Relaxed surfaces of RuIrSn8 (C222)

Miller indices refer to the conventional cell with roughly a = 6.3 Å, b = 11.4 Å, c = 6.3 Å. A slab's termination, or an adsorbate's site, needn't be the most stable one. Unless it was free, the lattice is the bulk crystal's, which may come from another functional.

A (010) slab with C added as an adsorbate (1 C, 2 Ir, 2 Ru and 16 Sn atoms), relaxed in r2SCAN with the first 10 atoms held:
21
Lattice="6.2768 0 0 0 6.2952 0 0 0 23.3498" pbc="T T F"
Sn 4.433 1.465 5.972
Sn 1.455 1.86 5.956
Sn 4.822 4.435 5.956
Sn 1.844 4.83 5.972
Ru 0 0 7.351
Ir 3.138 3.148 7.883
Sn 1.958 1.029 8.972
Sn 5.236 1.99 8.999
Sn 1.041 4.305 8.999
Sn 4.319 5.266 8.972
Sn 1.132 1.086 11.847
Sn 2.02 4.348 11.844
Sn 4.315 2.049 11.851
Sn 5.139 5.199 11.866
Ru 3.137 0.093 13.408
Ir 0.089 3.137 13.398
Sn 2.215 2.2 14.745
Sn 5.17 1.205 14.793
Sn 1.247 5.183 14.814
Sn 4.389 4.407 14.855
C 5.778 5.767 15.842

A (010) slab with C added as an adsorbate (1 C, 2 Ir, 2 Ru and 16 Sn atoms), relaxed in r2SCAN with the first 10 atoms held:
21
Lattice="6.2768 0 0 0 6.2952 0 0 0 23.3498" pbc="T T F"
Sn 4.433 1.465 5.972
Sn 1.455 1.86 5.956
Sn 4.822 4.435 5.956
Sn 1.844 4.83 5.972
Ru 0 0 7.351
Ir 3.138 3.148 7.883
Sn 1.958 1.029 8.972
Sn 5.236 1.99 8.999
Sn 1.041 4.305 8.999
Sn 4.319 5.266 8.972
Sn 1.07 1.103 11.893
Sn 4.251 2.089 11.879
Sn 2.026 4.206 11.879
Sn 5.206 5.192 11.893
Ru 3.138 0 13.132
Ir 0 3.148 13.301
Sn 5.256 1.118 14.919
Sn 1.021 5.177 14.919
C 3.138 0 15.012
Sn 2.003 2.125 15.048
Sn 4.274 4.17 15.048

A (010) slab with CH3 added as an adsorbate (1 C, 3 H, 2 Ir, 2 Ru and 16 Sn atoms), relaxed in r2SCAN with the first 10 atoms held:
24
Lattice="6.2768 0 0 0 6.2952 0 0 0 23.3498" pbc="T T F"
Sn 4.433 1.465 5.972
Sn 1.455 1.86 5.956
Sn 4.822 4.435 5.956
Sn 1.844 4.83 5.972
Ru 0 0 7.351
Ir 3.138 3.148 7.883
Sn 1.958 1.029 8.972
Sn 5.236 1.99 8.999
Sn 1.041 4.305 8.999
Sn 4.319 5.266 8.972
Sn 4.239 2.012 11.836
Sn 2.037 4.241 11.838
Sn 1.13 1.066 11.861
Sn 5.164 5.202 11.862
Ir 0.013 3.094 13.334
Ru 3.113 6.288 13.374
Sn 4.098 4.11 14.58
Sn 5.116 1.076 14.749
Sn 1.085 5.142 14.72
Sn 2.018 2 14.87
C 1.662 1.8 17.025
H 1.485 0.761 17.299
H 0.803 2.407 17.305
H 2.553 2.168 17.532

A (010) slab (2 Ir, 2 Ru and 16 Sn atoms), relaxed in HSE06+D4 with the first 10 atoms held:
20
Lattice="6.2768 0 0 0 6.2952 0 0 0 23.3498" pbc="T T F"
Sn 4.433 1.465 5.972
Sn 1.455 1.86 5.956
Sn 4.822 4.435 5.956
Sn 1.844 4.83 5.972
Ru 0 0 7.351
Ir 3.138 3.148 7.883
Sn 1.958 1.029 8.972
Sn 5.236 1.99 8.999
Sn 1.041 4.305 8.999
Sn 4.319 5.266 8.972
Sn 1.14 1.004 11.776
Sn 4.138 2.021 11.753
Sn 2.139 4.274 11.753
Sn 5.137 5.291 11.776
Ir 0 3.148 12.849
Ru 3.138 0 13.319
Sn 5.1 1.322 14.646
Sn 1.177 4.973 14.646
Sn 1.83 1.982 14.655
Sn 4.447 4.313 14.655
